Relaxed structures: I41/amd HfSiO4(100) on Immm Sr2PdO3(101)

2 cells of HfSiO4(100) on 3 of Sr2PdO3(101), with [011] along [1-3-1]; the film is strained by +1.1% and +0.4% in the plane and −0.2% along its normal. The learned potential PET-MAD placed the film on the substrate, for up to three pairs of terminations. DFT then relaxed up to 6 Å on each side of the interface, with the rest of the substrate held and the rest of the film rigid, and the same atoms of each slab alone.

The strained slab of I41/amd HfSiO4(100) alone (24 Hf, 96 O and 24 Si atoms), relaxed in r2SCAN+rVV10:
144
Lattice="5.9887 6.6274 0 -5.9887 6.6274 0 0 0 32" pbc="T T F"
O 2.305 2.684 6.653
O -2.685 5.998 6.652
O 3.304 5.998 6.652
O 2.305 9.312 6.652
O -1.318 1.493 7.698
O -1.319 3.876 7.699
O 0.939 4.807 7.699
Si -3.905 5.998 7.702
Si 2.084 5.998 7.702
O -5.05 7.189 7.698
O 0.938 7.189 7.698
O -1.318 8.121 7.698
Si -2.463 9.312 7.702
Si 3.525 9.312 7.702
O -1.318 10.503 7.699
O 0.939 11.435 7.699
Hf 0.628 2.684 7.869
Hf -1.008 5.998 7.868
Hf 4.981 5.998 7.868
Hf 0.629 9.312 7.868
O -2.913 5.999 9.044
O 3.076 5.999 9.044
O -3.456 9.312 9.044
O 2.533 9.312 9.044
O 0.168 2.685 9.889
O -0.548 5.999 9.888
O 0.168 9.312 9.889
O -0.548 12.626 9.888
Si -0.941 2.686 11.092
Hf 2.072 2.685 11.09
O -2.008 3.911 11.088
O 1.628 4.773 11.087
Hf -2.452 5.998 11.089
Si 0.561 5.998 11.092
Hf 3.537 5.998 11.089
O -4.362 7.225 11.089
O 1.627 7.225 11.089
O -2.007 8.086 11.09
O 3.982 8.086 11.09
Si -0.941 9.313 11.092
Hf 2.072 9.313 11.09
O -2.008 10.538 11.088
O 1.628 11.4 11.088
Si 0.561 12.626 11.092
O 0.127 2.689 12.311
O -0.506 5.996 12.311
O 0.127 9.316 12.311
O -0.506 12.623 12.311
O -2.866 5.999 13.147
O 3.122 5.999 13.147
O -3.503 9.313 13.149
O 2.486 9.313 13.149
Si -2.427 2.685 14.365
Hf 0.565 2.685 14.364
O -1.371 3.918 14.365
O 0.99 4.768 14.366
Si -3.941 5.999 14.364
Hf -0.944 5.999 14.365
Si 2.047 5.999 14.364
Hf 5.045 5.999 14.365
O -5 7.228 14.364
O 0.988 7.228 14.364
O -1.368 8.082 14.363
O 4.621 8.082 14.363
Si -2.427 9.313 14.365
Hf 0.565 9.312 14.364
O -1.371 10.546 14.365
O 0.99 11.395 14.366
O -2.868 6.003 15.582
O 3.121 6.003 15.582
O -3.501 9.309 15.582
O 2.488 9.309 15.582
O 0.128 2.685 16.418
O -0.509 5.999 16.419
O 0.128 9.313 16.418
O -0.509 12.627 16.419
Si -0.947 2.685 17.635
Hf 2.051 2.686 17.636
O -2.006 3.914 17.635
O 1.626 4.769 17.634
Si -5.421 5.999 17.636
Hf -2.43 5.999 17.635
Si 0.568 5.999 17.636
Hf 3.559 5.999 17.635
O -4.365 7.232 17.636
O 1.623 7.232 17.636
O -2.004 8.082 17.637
O 3.984 8.082 17.637
Si -0.947 9.313 17.635
Hf 2.051 9.313 17.636
O -2.006 10.542 17.635
O 1.626 11.396 17.634
O 0.127 2.689 18.853
O -0.506 5.996 18.853
O 0.127 9.316 18.853
O -0.506 12.623 18.853
O -2.866 5.999 19.688
O 3.122 5.999 19.688
O -3.503 9.313 19.69
O 2.486 9.313 19.69
Hf 0.542 2.686 20.914
O -1.367 3.91 20.91
O 0.986 4.774 20.909
Si -3.936 5.998 20.908
Hf -0.922 6 20.914
Si 2.053 5.998 20.908
Hf 5.067 6 20.914
O -5.003 7.222 20.907
O 0.986 7.222 20.907
O -1.366 8.088 20.907
O 4.622 8.088 20.907
Si -2.434 9.312 20.909
Hf 0.542 9.313 20.914
Si 3.555 9.312 20.909
O -1.368 10.537 20.91
O 0.986 11.402 20.909
O -2.83 6 22.112
O 3.159 6 22.112
O -3.54 9.311 22.112
O 2.448 9.311 22.112
O 0.083 2.684 22.959
O -0.462 5.999 22.959
O 0.083 9.311 22.959
O -0.462 12.627 22.959
Hf 1.976 2.684 24.13
Hf -2.358 5.998 24.129
Hf 3.631 5.998 24.129
Hf 1.976 9.312 24.13
Si -0.913 2.683 24.303
O -2.054 3.877 24.306
O -4.315 4.805 24.308
O 1.674 4.805 24.308
Si 0.531 5.998 24.304
O -4.316 7.192 24.309
O 1.673 7.192 24.309
O -2.055 8.117 24.309
O 3.934 8.117 24.309
Si -0.913 9.31 24.303
O -2.054 10.504 24.306
Si 0.531 12.625 24.304
O 0.301 2.686 25.355
O -0.683 5.998 25.355
O 5.305 5.998 25.355
O 0.301 9.313 25.355
